Relaxed structures: amorphous SiO2/HfO2 with an oxide layer of 75% Tc and 25% Ti

Each slab has the added oxide between SiO2 below and HfO2 above. Learned potentials melted, quenched and relaxed it. DFT then relaxed only its middle, for up to 12 steps.

A slab (Hf24O121Si24Tc6Ti2), relaxed in r2SCAN:
177
Lattice="10.5 0 0 0 10.5 0 0 0 32" pbc="T T F"
O 2.996 5.014 5.281
O 5.246 6.572 5.622
O 5.366 3.873 5.682
Si 4.455 5.193 5.984
O 0.257 4.085 6.246
O 7.318 8.254 6.217
Si 1.819 4.564 6.349
O 7.016 1.911 6.421
O 10.146 8.079 6.571
Si 5.887 7.631 6.707
O 3.101 0.407 6.802
Si 5.922 2.995 6.942
O 2.465 3.141 6.87
O 1.563 6.036 7.012
O 4.772 8.794 6.96
Si 8.675 8.676 7.054
O 8.685 10.321 7.103
O 2.119 8.527 7.388
Si 8.118 1.306 7.455
Si 0.922 7.451 7.451
Si 3.418 9.474 7.535
Si 3.167 1.871 7.55
O 9.255 2.443 7.566
O 4.248 5.209 7.642
O 4.739 2.2 7.698
Si 10.026 3.853 7.699
O 6.521 4.073 8.033
O 9.201 5.213 8.1
O 6.17 6.789 8.08
O 8.483 7.932 8.48
Si 5.619 5.339 8.552
O 7.323 1.287 8.87
O 0.644 3.569 8.853
O 0.328 7.123 8.945
O 2.486 1.594 9.006
Si 9.276 6.598 8.998
O 3.622 9.763 9.138
Si 1.216 2.312 9.772
O 0.018 1.212 10.139
O 5.24 5.289 10.092
O 5.01 1.156 10.229
Si 6.609 1.335 10.279
O 8.637 6.101 10.331
Si 4.108 10.37 10.599
O 7.186 10.47 10.93
O 6.841 2.709 11.083
O 1.797 2.707 11.251
O 2.935 0.382 11.595
Si 9.977 0.595 11.556
Si 5.326 5.709 11.645
O 9.7 9.49 11.552
O 5.027 9.437 11.665
Si 8.177 6.072 11.845
O 1.524 7.909 11.817
O 6.643 6.607 11.864
O 4.016 6.547 12.054
O 8.783 1.433 12.219
Si 6.516 9.83 12.255
Si 2.084 1.527 12.375
O 8.17 4.569 12.356
Si 6.9 3.565 12.457
O 5.495 4.382 12.543
O 9.287 6.955 12.603
O 0.641 0.777 12.677
Si 9.148 8.552 12.749
O 1.496 5.365 12.809
Tc 2.347 6.804 12.782
O 7.546 8.72 12.829
O 6.676 0.402 13.472
Si 7.987 1.387 13.674
O 7.19 2.783 13.816
O 2.28 1.971 13.895
O 9.98 8.852 14.143
O 2.448 7.431 14.341
O 9.186 1.21 14.715
Ti 0.568 1.607 14.853
O 0.008 6.149 15.065
Tc 10.146 7.684 15.591
O 0.559 3.148 15.748
O 4.318 5.578 16.068
O 0.891 0.493 16.206
O 8.627 7.565 16.27
O 6.261 3.646 16.42
O 6.177 0.951 16.581
O 0.802 8.184 16.754
O 1.641 5.495 17.027
Ti 1.148 3.818 17.349
Tc 6.461 2.353 17.469
Tc 3.578 5.502 17.551
O 7.987 5.138 17.715
O 8.093 9.827 17.684
Si 1.094 0.465 17.836
O 3.037 3.757 17.805
O 3.07 7.18 17.965
O 6.551 7.682 18.003
O 8.056 2.336 18.101
O 2.505 10.201 18.086
O 0.888 1.997 18.351
O 10.375 4.195 18.703
O 9.885 6.74 18.738
O 0.124 9.938 18.677
O 5.273 2.545 18.795
O 4.84 5.554 18.78
Hf 1.838 8.516 18.843
Tc 7.125 9.04 18.782
Tc 8.853 5.453 19.098
O 5.838 10.167 19.162
Hf 10.182 2.526 20.061
O 7.651 6.143 20.214
O 8.248 8.739 20.202
O 3.176 8.469 20.433
O 8.796 1.055 20.546
O 8.842 4.085 20.495
O 0.675 8.173 20.466
O 3.46 0.984 20.591
O 3.363 4.579 20.631
O 0.799 0.92 20.702
Hf 4.514 2.776 20.681
O 5.723 7.951 20.671
Hf 10.097 9.838 20.876
Hf 4.916 6.056 21.007
Hf 4.791 9.867 21.038
O 5.9 4.206 21.198
O 5.838 1.415 21.355
O 0.844 3.207 21.56
Hf 2.175 0.982 22.148
Hf 7.681 4.714 22.134
Hf 7.353 7.935 22.112
Hf 1.991 7.983 22.12
Hf 7.568 0.971 22.169
Hf 2.072 4.624 22.184
O 1.034 6.248 22.178
O 6.316 9.709 22.356
O 6.244 6.277 22.505
O 3.57 6.412 22.514
O 0.974 9.739 22.451
O 8.808 9.743 22.546
O 3.399 2.754 22.579
O 8.746 6.383 22.627
O 3.516 9.866 22.635
O 8.39 2.807 22.657
O 2.31 1.071 24.272
O 7.561 1.071 24.261
O 2.311 4.55 24.27
O 7.562 4.549 24.262
O 2.324 8.06 24.267
O 7.575 8.06 24.257
O 4.839 1.062 24.466
O 10.091 1.062 24.467
O 4.84 4.555 24.466
O 10.091 4.555 24.468
O 4.85 8.059 24.454
O 10.102 8.058 24.458
Hf 3.735 6.308 24.748
Hf 8.988 6.306 24.744
Hf 8.987 9.809 24.742
Hf 3.723 2.809 24.758
Hf 8.975 2.808 24.751
Hf 3.735 9.809 24.75
Hf 6.318 1.06 25.85
Hf 6.324 8.058 25.842
Hf 1.065 1.059 25.858
Hf 1.067 4.555 25.857
Hf 6.318 4.555 25.85
Hf 1.073 8.057 25.851
O 2.361 2.81 26.239
O 7.612 2.809 26.23
O 2.369 6.307 26.221
O 7.619 6.307 26.213
O 2.369 9.811 26.222
O 7.62 9.811 26.211
O 5.17 2.809 26.279
O 10.417 2.808 26.28
O 5.179 6.313 26.271
O 10.428 6.311 26.275
O 5.181 9.806 26.272
O 10.427 9.805 26.274

A slab (Hf24O121Si24Tc6Ti2), relaxed in r2SCAN:
177
Lattice="10.5 0 0 0 10.5 0 0 0 32" pbc="T T F"
O 10.183 8.895 5.354
O 0.717 1.18 5.577
O 9.416 6.224 5.625
O 10.373 3.712 5.703
O 7.665 4.291 5.975
Si 0.645 10.102 6.049
O 4.187 0.811 6.072
O 5.076 3.48 6.117
Si 9.2 7.764 6.12
O 7.568 8.087 6.174
O 2.205 9.547 6.205
O 2.51 2.918 6.254
Si 9.216 4.729 6.279
Si 0.905 2.618 6.38
O 4.89 8.663 6.527
Si 3.995 2.358 6.646
Si 6.223 4.49 6.723
O 5.842 6.102 6.684
Si 3.746 9.859 6.745
Si 6.169 7.696 6.983
O 10.27 10.38 7.382
O 9.73 7.758 7.655
O 9.373 4.705 7.909
O 0.59 2.769 8
O 4.166 2.169 8.266
O 6.368 3.982 8.25
Si 9.988 9.17 8.396
O 3.679 10.112 8.366
O 6.127 0.39 8.547
O 6.428 7.874 8.606
Si 10.389 3.931 8.922
Si 4.596 0.791 9.028
O 0.977 9.071 9.016
O 8.571 9.499 9.073
O 0.958 5.074 9.364
Si 7.295 10.346 9.647
O 5.553 5.78 9.717
Si 6.298 4.381 9.765
Si 6.169 7.224 10.03
O 2.287 7.128 10.227
O 7.783 4.337 10.285
O 9.984 3.305 10.376
Si 1.191 8.294 10.447
O 7.661 1.183 10.509
Si 1.937 5.582 10.519
O 4.344 0.985 10.592
O 3.211 4.634 10.591
O 7.629 6.904 10.668
O 10.268 7.52 10.765
O 5.503 3.575 10.907
O 4.919 7.782 10.904
O 6.834 9.341 10.882
Si 8.844 3.899 11.38
Si 8.977 6.914 11.55
O 1.647 9.28 11.647
Si 4.294 4.288 11.734
Si 7.446 1.382 12.127
O 9.227 5.361 12.062
O 1.38 5.586 12.072
Si 4.355 1.446 12.159
O 8.3 2.754 12.41
Si 7.343 9.016 12.447
O 3.756 2.944 12.517
O 4.693 5.693 12.544
Si 4.783 7.367 12.459
O 5.907 1.486 12.612
O 8.632 8.037 12.671
O 3.503 0.278 12.894
O 7.895 10.495 12.89
Si 2.581 9.436 12.984
O 3.476 8.066 13.095
O 6.115 8.119 13.092
O 0.464 3.471 13.783
Tc 1.081 5.036 13.798
O 1.675 9.545 14.324
O 2.55 5.034 14.615
O 0.047 6.092 14.598
O 6.347 9.919 15.075
O 8.647 3.813 15.298
O 3.01 2.243 15.402
O 6.029 3.17 15.682
Ti 1.858 9.448 16.155
Tc 7.521 3.324 16.436
O 3.437 8.79 16.428
Tc 6.626 9.36 16.625
O 1.04 3.399 16.755
Tc 2.423 2.479 16.944
O 5.878 7.802 16.917
O 8.335 9.141 16.9
O 7.999 1.77 17.141
O 2.164 0.623 17.233
O 0.726 8.485 17.152
O 3.687 3.386 17.737
O 7.429 4.512 17.707
O 5.904 10.437 17.709
O 10.229 0.243 18.07
Hf 4.134 8.021 18.175
O 3.423 6.238 18.285
Hf 9.678 8.548 18.488
O 8.974 6.747 18.845
Hf 8.852 1.217 19.03
O 1.672 2.328 19.148
O 9.378 3.207 19.162
O 2.932 9.263 19.211
Hf 1.439 0.231 19.251
Hf 3.624 4.717 19.503
Ti 8.449 5.037 19.475
O 5.324 8.518 19.745
O 8.251 9.729 19.685
O 6.995 1.886 19.809
O 0.345 9.144 20.037
O 4.526 2.882 20.291
O 7.027 4.956 20.429
Hf 0.464 3.241 20.52
O 10.23 1.171 20.591
O 2.036 4.668 20.67
O 4.576 5.752 20.761
O 9.764 4.924 20.874
O 2.577 0.391 21.039
Tc 5.796 1.968 21.05
Hf 6.942 8.895 21.166
Hf 3.805 9.014 21.211
O 5.485 0.254 21.287
O 7.745 7.182 21.581
O 2.588 7.621 21.718
Hf 9.989 9.729 21.876
O 1.383 2.374 22.23
O 5.38 8.018 22.213
Hf 6.028 6.01 22.257
O 10.212 7.869 22.307
O 6.529 2.684 22.352
Hf 2.54 5.829 22.441
Hf 9.415 6.11 22.55
O 8.07 9.904 22.487
Tc 2.567 1.144 22.744
O 3.921 2.177 22.704
O 0.73 5.149 23.021
O 3.707 10.12 23
O 0.929 10.399 23.047
O 4.276 5.093 23.075
O 7.698 5.107 23.059
O 2.477 1.003 24.67
O 5.976 1 24.67
O 9.482 1.005 24.671
O 5.979 6.249 24.666
O 2.475 6.252 24.668
O 9.487 6.255 24.669
O 2.473 3.725 24.866
O 5.975 3.723 24.863
O 9.477 3.725 24.863
O 2.478 8.975 24.869
O 5.976 8.973 24.863
O 9.479 8.975 24.868
Hf 4.224 4.837 25.148
Hf 0.726 4.842 25.152
Hf 7.725 4.837 25.151
Hf 0.728 10.09 25.156
Hf 4.226 10.089 25.155
Hf 7.726 10.087 25.155
Hf 2.473 2.252 26.255
Hf 5.973 2.251 26.255
Hf 9.476 2.254 26.255
Hf 2.477 7.501 26.255
Hf 5.976 7.499 26.253
Hf 9.479 7.503 26.257
O 0.726 0.961 26.628
O 4.224 0.956 26.628
O 7.722 0.956 26.626
O 0.726 6.209 26.629
O 4.228 6.204 26.622
O 7.727 6.206 26.622
O 0.722 3.403 26.681
O 4.225 3.397 26.676
O 7.724 3.398 26.677
O 4.228 8.646 26.68
O 7.725 8.647 26.681
O 0.728 8.651 26.685

A slab (Hf24O121Si24Tc6Ti2), relaxed in r2SCAN:
177
Lattice="10.5 0 0 0 10.5 0 0 0 32" pbc="T T F"
O 1.71 0.561 5.492
O 2.025 3.406 5.619
O 8.828 3.955 5.93
O 2.77 6.049 5.881
O 9.518 6.581 5.871
O 4.935 7.755 5.995
O 2.35 8.626 5.999
O 10.242 9.147 5.965
Si 1.447 2 6.213
O 10.325 1.927 6.335
Si 1.227 9.735 6.335
O 7.623 1.511 6.44
Si 3.375 7.465 6.45
O 7.717 8.217 6.546
Si 2.111 4.739 6.595
Si 8.882 2.516 6.707
Si 9.522 5.212 6.714
Si 9.323 7.994 6.654
Si 6.15 8.318 6.966
O 0.576 4.932 7.094
O 5.924 9.937 7.058
Si 6.875 0.625 7.606
O 2.175 1.933 7.67
O 3.033 4.495 7.891
O 1.116 10.161 7.925
O 8.635 5.38 8.082
O 3.365 7.484 8.075
O 9.944 7.774 8.16
O 8.842 2.826 8.305
O 5.944 7.46 8.346
O 8.086 10.448 8.451
O 5.98 1.523 8.599
Si 1.67 0.915 8.822
Si 8.258 4.146 9.057
Si 4.543 7.228 9.165
O 6.67 3.954 9.28
Si 3.35 4.412 9.456
O 2.848 0.261 9.728
Si 5.769 2.687 9.7
O 4.235 3.098 9.68
O 0.79 1.82 9.806
O 4.185 5.754 9.773
Si 9.91 7.996 9.772
Si 8.325 0.079 10.059
O 9.464 9.469 10.294
O 2.059 4.122 10.416
O 8.833 6.932 10.369
O 0.843 7.778 10.506
O 8.824 4.138 10.579
O 4.746 8.039 10.579
O 6.842 10.294 10.631
O 8.781 1.488 10.712
Si 1.434 2.738 11.017
O 6.08 2.169 11.213
Si 2.958 0.311 11.353
Si 9.117 2.851 11.532
O 6.466 6.134 11.497
Si 6.006 0.632 11.737
Si 7.965 6.789 11.708
O 4.484 0.118 11.789
O 2.484 1.8 11.809
Si 5.693 7.571 11.816
O 0.169 3.022 11.947
Si 1.317 8.21 12.017
O 7.235 8.28 12.016
O 2.03 9.657 11.99
O 2.435 7.106 12.47
O 8.376 2.826 12.985
O 8.798 6.333 12.99
O 4.286 5.037 13.092
O 0.103 8.182 13.066
O 6.638 0.257 13.185
O 5.216 8.007 13.297
O 9.658 0.342 13.399
Tc 2.912 5.802 13.696
O 1.68 4.673 13.815
Ti 6.671 9.09 13.938
Si 9.507 7.43 14.019
Tc 9.202 1.708 14.27
O 8.283 8.475 14.397
O 0.075 2.399 14.916
O 3.226 6.431 15.219
O 10.133 6.74 15.284
O 8.125 1.317 15.497
O 5.816 9.484 15.635
O 0.23 10.118 16.096
O 9.68 4.319 16.629
O 3.257 8.956 16.646
Tc 4.856 9.101 17.075
Hf 9.822 6.318 17.258
O 8.256 7.651 17.265
O 5.428 7.612 17.719
Tc 0.15 9.695 17.716
O 0.922 2.443 17.774
O 0.465 7.967 17.801
Tc 10.14 3.451 18.123
O 8.788 2.461 18.289
O 9.13 10.249 18.303
O 5.026 10.274 18.302
O 0.706 5.209 18.394
O 1.463 10.451 18.529
O 5.229 5.16 18.552
O 8.427 5.635 18.637
O 4.983 2.461 18.705
Ti 7.218 7.224 18.663
Tc 5.051 3.871 19.613
O 7.314 8.71 19.686
O 6.847 3.671 20.147
O 10.1 3.769 20.053
O 3.271 3.971 20.092
O 2.885 6.602 20.205
O 10.354 9.097 20.32
O 3.218 9.26 20.343
O 6.755 0.85 20.433
Hf 1.461 5.306 20.441
O 6.815 6.332 20.381
O 10.241 1.083 20.458
O 3.15 1.263 20.456
O 10.17 6.333 20.544
Hf 4.815 0.05 20.596
Hf 8.586 10.264 20.572
Hf 8.459 5.14 20.695
Hf 1.506 10.338 20.772
O 5.022 3.517 21.618
O 5.218 8.983 21.736
O 1.425 3.711 21.84
Hf 3.29 7.696 21.791
Hf 6.81 2.353 21.862
Hf 10.225 2.482 21.869
Hf 3.15 2.624 21.902
Hf 6.699 7.638 21.917
Hf 10.284 7.787 21.925
O 8.447 8.897 22.033
O 8.489 3.606 22.061
O 1.528 8.919 22.204
O 4.962 1.149 22.341
O 8.497 1.091 22.315
O 1.501 6.385 22.33
O 1.473 1.196 22.375
O 8.442 6.352 22.379
O 4.967 6.536 22.398
O 3.226 2.306 24.01
O 6.726 2.313 24.015
O 10.22 2.31 24.004
O 3.235 7.554 24.005
O 6.741 7.561 24.009
O 10.225 7.556 24
O 3.231 5.027 24.206
O 6.73 5.034 24.212
O 10.23 5.028 24.202
O 3.233 10.279 24.197
O 6.731 10.283 24.204
O 10.228 10.282 24.194
Hf 1.479 0.894 24.483
Hf 4.981 0.898 24.496
Hf 8.479 0.902 24.489
Hf 1.48 6.141 24.487
Hf 4.981 6.146 24.494
Hf 8.483 6.149 24.491
Hf 3.227 3.556 25.598
Hf 6.728 3.563 25.602
Hf 10.226 3.557 25.593
Hf 3.232 8.808 25.588
Hf 6.736 8.811 25.594
Hf 10.231 8.81 25.584
O 1.471 2.26 25.959
O 4.974 2.263 25.971
O 8.479 2.268 25.967
O 1.478 4.704 26.021
O 4.975 4.707 26.026
O 8.48 4.711 26.023
O 1.48 7.513 25.953
O 4.986 7.514 25.964
O 8.491 7.517 25.966
O 1.482 9.955 26.008
O 4.981 9.955 26.018
O 8.484 9.961 26.016

A slab (Hf24O121Si24Tc6Ti2), relaxed in r2SCAN:
177
Lattice="10.5 0 0 0 10.5 0 0 0 32" pbc="T T F"
O 8.546 9.016 5.381
O 9.991 1.163 5.578
O 8.214 6.169 5.611
O 1.482 3.083 6.007
O 9.409 3.753 6.024
Si 7.879 7.685 6.145
Si 9.007 10.452 6.133
O 6.736 4.058 6.207
O 7.59 0.715 6.35
O 2.165 5.665 6.29
O 6.249 7.796 6.3
Si 10.462 2.546 6.367
Si 8.198 4.75 6.454
O 4.088 3.887 6.627
O 3.49 7.952 6.594
Si 2.477 4.132 6.775
O 5.176 10.099 6.816
Si 4.969 8.501 7.038
Si 2.273 7.023 7.188
O 0.841 7.789 7.237
Si 5.566 3.624 7.255
Si 6.334 0.602 7.368
O 9.816 9.944 7.458
O 5.664 2.043 7.568
O 8.616 7.689 7.582
O 10.492 2.224 7.95
Si 10.016 8.405 7.959
O 8.33 4.993 8.071
O 2.137 4.033 8.36
O 4.992 8.235 8.627
O 6.987 0.029 8.733
O 5.89 4.426 8.654
O 2.608 6.528 8.713
Si 7.31 4.896 9.335
Si 10.409 1.767 9.449
Si 2.354 5.146 9.519
O 0.067 8.63 9.523
Si 5.796 9.465 9.467
O 0.977 0.579 9.57
O 8.949 1.218 9.923
O 4.549 10.434 9.878
O 7.077 6.283 10.069
O 0.296 2.959 10.449
O 7.83 3.836 10.474
O 3.472 4.442 10.504
O 1.06 5.397 10.476
Si 0.696 9.79 10.513
O 6.507 8.693 10.65
Si 3.559 0.189 11.142
Si 7.435 7.441 11.146
O 3.201 1.786 11.207
O 2.234 9.7 11.171
Si 0.559 4.194 11.444
O 8.95 7.714 11.414
Si 8.8 0.74 11.475
Si 3.253 3.336 11.688
O 10.098 10.259 11.67
O 7.321 0.211 11.902
Si 8.367 3.614 11.996
O 9.69 4.544 12.247
O 8.883 2.116 12.341
O 1.827 3.751 12.392
O 4.572 10.382 12.393
O 6.734 7.056 12.595
O 4.481 3.507 12.75
Si 6.078 0.11 12.948
O 7.114 3.885 13.015
O 1.319 7.029 13.374
Si 5.81 3.115 13.58
O 6.041 1.535 13.757
Si 6.696 7.801 14.004
O 6.357 9.38 13.962
O 5.499 6.986 14.807
O 8.095 7.688 14.862
Tc 1.435 6.733 15.013
O 5.503 3.73 15.102
O 2.872 5.611 15.291
Ti 4.732 5.505 15.42
O 10.44 6.127 15.582
O 1.759 8.178 15.799
O 7.647 5.357 15.921
O 1.031 3.277 16.232
O 0.507 0.306 16.49
Tc 8.22 6.82 16.544
O 9.533 8.437 16.886
O 5.546 1.282 16.996
O 5.163 5.255 17.09
Hf 5.847 3.374 17.265
O 6.877 7.493 17.256
O 3.517 3.23 17.508
Tc 10.136 9.916 17.611
Tc 1.804 3.567 17.683
O 7.656 3.742 17.968
O 9.021 6.123 18.018
O 8.828 0.335 18.125
O 1.545 5.182 18.096
O 3.404 0.277 18.339
Tc 5 0.671 18.592
O 1.051 2.577 18.936
O 5.931 9.754 18.87
O 0.668 9.537 18.975
O 5.576 2.461 19.088
O 3.84 6.053 19.217
Ti 8.269 4.85 19.265
O 6.607 5.934 19.547
O 9.784 4.79 20.379
Tc 5.044 6.069 20.35
O 4.816 0.75 20.609
O 7.502 3.878 20.712
O 10.12 0.766 20.846
O 4.876 4.26 20.846
O 4.931 7.857 20.758
O 7.548 8.159 20.802
O 2.116 0.758 20.908
O 10.147 7.747 20.88
O 2.126 7.777 20.926
O 7.322 0.817 20.976
O 1.934 4.276 20.969
Hf 0.881 2.388 21.072
Hf 0.737 9.501 21.138
Hf 6.087 2.479 21.198
Hf 0.806 6.107 21.223
Hf 6.244 9.541 21.184
O 4.464 6.064 22.225
Hf 3.444 0.748 22.394
Hf 8.773 0.836 22.395
O 9.86 2.708 22.39
Hf 3.363 4.234 22.402
Hf 8.619 4.4 22.408
Hf 8.676 7.763 22.364
Hf 3.436 7.883 22.41
O 4.63 9.572 22.547
O 4.567 2.482 22.552
O 9.839 9.548 22.627
O 9.952 5.966 22.672
O 2.063 2.495 22.828
O 7.41 6.033 22.828
O 2.071 9.547 22.84
O 7.322 2.587 22.887
O 2.101 6.041 22.878
O 7.328 9.576 22.907
O 3.237 0.792 24.515
O 8.489 0.795 24.524
O 3.236 4.296 24.517
O 8.486 4.298 24.524
O 3.238 7.795 24.515
O 8.489 7.794 24.523
O 0.71 0.8 24.715
O 5.961 0.802 24.715
O 0.708 4.299 24.712
O 5.961 4.301 24.715
O 0.711 7.799 24.714
O 5.962 7.801 24.717
Hf 1.824 2.55 25
Hf 7.076 2.55 25.007
Hf 1.825 6.049 25
Hf 7.076 6.05 25.009
Hf 1.826 9.549 25
Hf 7.077 9.55 25.008
Hf 4.488 0.798 26.101
Hf 9.741 0.799 26.107
Hf 4.489 4.299 26.101
Hf 9.741 4.299 26.106
Hf 4.489 7.799 26.102
Hf 9.741 7.798 26.106
O 3.194 2.547 26.471
O 5.635 2.55 26.528
O 0.387 2.55 26.528
O 8.445 2.551 26.48
O 0.389 6.048 26.527
O 5.636 6.049 26.529
O 3.196 6.051 26.472
O 8.446 6.051 26.482
O 3.196 9.547 26.473
O 8.447 9.546 26.481
O 0.388 9.55 26.527
O 5.635 9.552 26.528

A slab (Hf24O121Si24Tc6Ti2), relaxed in r2SCAN:
177
Lattice="10.5 0 0 0 10.5 0 0 0 32" pbc="T T F"
O 1.194 2.421 5.389
O 9.444 0.815 5.748
O 3.773 2.955 5.814
O 1.853 4.984 5.771
O 1.628 7.661 5.866
O 5.391 8.342 6.022
O 7.312 9.922 6.047
Si 2.246 3.444 6.106
O 3.962 6.274 6.093
O 5.031 0.62 6.162
Si 0.433 1.247 6.21
O 1.341 10.381 6.167
O 9.752 8.802 6.337
Si 2.404 6.354 6.461
O 6.418 5.698 6.593
Si 0.856 8.887 6.605
Si 5.823 9.786 6.636
Si 8.786 10.09 6.6
Si 4.861 2.137 6.721
O 6.269 3.005 6.733
Si 5.295 6.881 6.736
Si 6.443 4.4 7.585
O 0.125 1.775 7.714
O 2.088 3.343 7.705
O 2.34 6.485 8.09
O 1.108 8.76 8.202
O 8.699 10.322 8.215
O 4.353 1.982 8.272
O 5.27 7.155 8.338
O 5.719 9.681 8.265
O 5.158 4.375 8.581
O 7.704 4.504 8.617
Si 0.986 2.712 8.694
Si 1.553 7.498 9.104
Si 5.941 8.342 9.194
O 0.121 3.906 9.341
O 7.572 8.204 9.342
Si 4.446 3.16 9.383
O 0.312 6.619 9.624
Si 8.405 9.589 9.619
O 1.559 1.719 9.816
O 3.092 3.847 9.946
Si 7.703 4.608 10.247
Si 0.069 5.192 10.322
O 2.372 8.073 10.373
O 9.778 9.412 10.465
O 5.249 8.338 10.636
O 7.416 10.425 10.621
O 5.173 2.557 10.718
O 9.039 5.306 10.828
O 6.361 5.391 10.787
O 7.669 3.115 10.886
O 2.707 0.063 11.428
Si 1.746 1.367 11.373
Si 2.638 4.135 11.47
O 1.227 4.956 11.46
Si 2.393 8.989 11.721
Si 6.399 2.69 11.798
O 0.3 0.933 11.974
Si 10.176 9.928 11.967
O 2.349 2.672 12.147
O 3.832 5.027 12.09
Si 5.448 5.28 12.155
Si 7.294 10.391 12.25
Si 5.18 8.213 12.253
O 0.908 8.952 12.434
O 6.73 1.359 12.637
O 3.622 8.474 12.648
O 6.042 3.916 12.839
O 5.6 6.747 12.82
O 6.233 9.306 12.823
O 8.785 10.005 12.819
O 9.362 3.592 13.308
O 10.171 6.236 13.723
Tc 10.015 4.702 14.376
O 1.082 4.114 14.948
O 7.712 7.181 15.159
O 3.251 0.729 15.263
O 7.074 1.328 15.626
O 9.03 4.846 15.895
O 3.858 4.417 16.084
O 3.096 8.633 16.129
O 8.762 9.426 16.277
Tc 7.65 8.194 16.5
Tc 2.736 10.223 16.508
O 6.1 8.826 16.639
Tc 2.111 4.294 16.656
O 1.002 10.404 16.775
O 1.398 5.741 17.017
O 9.201 1.61 17.122
O 1.299 2.672 17.09
O 6.33 5.335 17.109
Tc 7.404 1.7 17.212
O 5.768 2.572 17.502
Ti 8.086 5.212 17.453
Ti 4.959 4.23 17.682
O 3.429 0.245 18.041
O 7.953 3.457 18.046
O 8.171 7.162 17.965
O 7.242 0.297 18.197
Hf 0.437 1.352 18.248
O 3.087 3.974 18.251
O 3.67 6.885 18.456
O 9.59 4.899 18.843
O 1.403 7.981 19.549
O 4.971 4.68 19.563
O 1.103 10.369 19.556
O 9.925 5.997 19.714
O 9.562 1.84 19.753
O 1.666 2.247 19.857
Tc 2.966 7.296 19.902
O 9.346 9.091 19.878
O 4.231 2.025 20.002
O 7.369 5.507 19.997
O 7.056 1.992 20.134
O 6.816 8.984 20.072
Hf 3.024 0.431 20.19
Hf 8.287 3.641 20.162
O 2.18 5.568 20.22
O 3.728 9.006 20.183
Hf 8.141 0.189 20.35
Hf 3.145 3.732 20.317
Hf 8.258 7.388 20.262
O 4.447 6.984 21.217
Hf 0.402 9.11 21.288
O 9.832 3.85 21.435
Hf 5.786 5.388 21.385
Hf 0.38 2.021 21.487
Hf 5.603 2.005 21.534
Hf 0.547 5.653 21.499
Hf 5.45 8.915 21.512
O 4.509 0.245 21.687
O 9.697 0.293 21.74
O 9.742 7.327 21.662
O 1.8 0.33 21.906
O 1.768 3.737 21.948
O 4.509 3.796 21.857
O 7.077 3.767 21.91
O 6.933 7.231 21.916
O 1.776 7.403 21.927
O 6.974 0.222 21.978
O 0.607 2.031 23.589
O 5.857 2.029 23.59
O 0.606 5.532 23.587
O 5.856 5.532 23.589
O 0.606 9.033 23.587
O 5.856 9.03 23.588
O 3.135 2.023 23.785
O 8.384 2.025 23.785
O 3.135 5.522 23.784
O 8.385 5.523 23.787
O 3.134 9.024 23.784
O 8.384 9.024 23.784
Hf 2.021 0.274 24.073
Hf 7.271 0.273 24.072
Hf 2.022 3.773 24.073
Hf 7.272 3.775 24.074
Hf 2.022 7.274 24.071
Hf 7.272 7.274 24.073
Hf 4.607 2.023 25.175
Hf 9.858 2.024 25.174
Hf 4.607 5.523 25.174
Hf 9.858 5.524 25.173
Hf 4.608 9.022 25.172
Hf 9.858 9.024 25.173
O 0.653 0.279 25.546
O 5.903 0.275 25.545
O 0.653 3.779 25.543
O 5.902 3.778 25.546
O 0.653 7.279 25.544
O 5.903 7.278 25.546
O 3.462 0.273 25.599
O 8.712 0.274 25.597
O 3.462 3.772 25.599
O 8.712 3.773 25.601
O 3.462 7.272 25.597
O 8.713 7.274 25.598
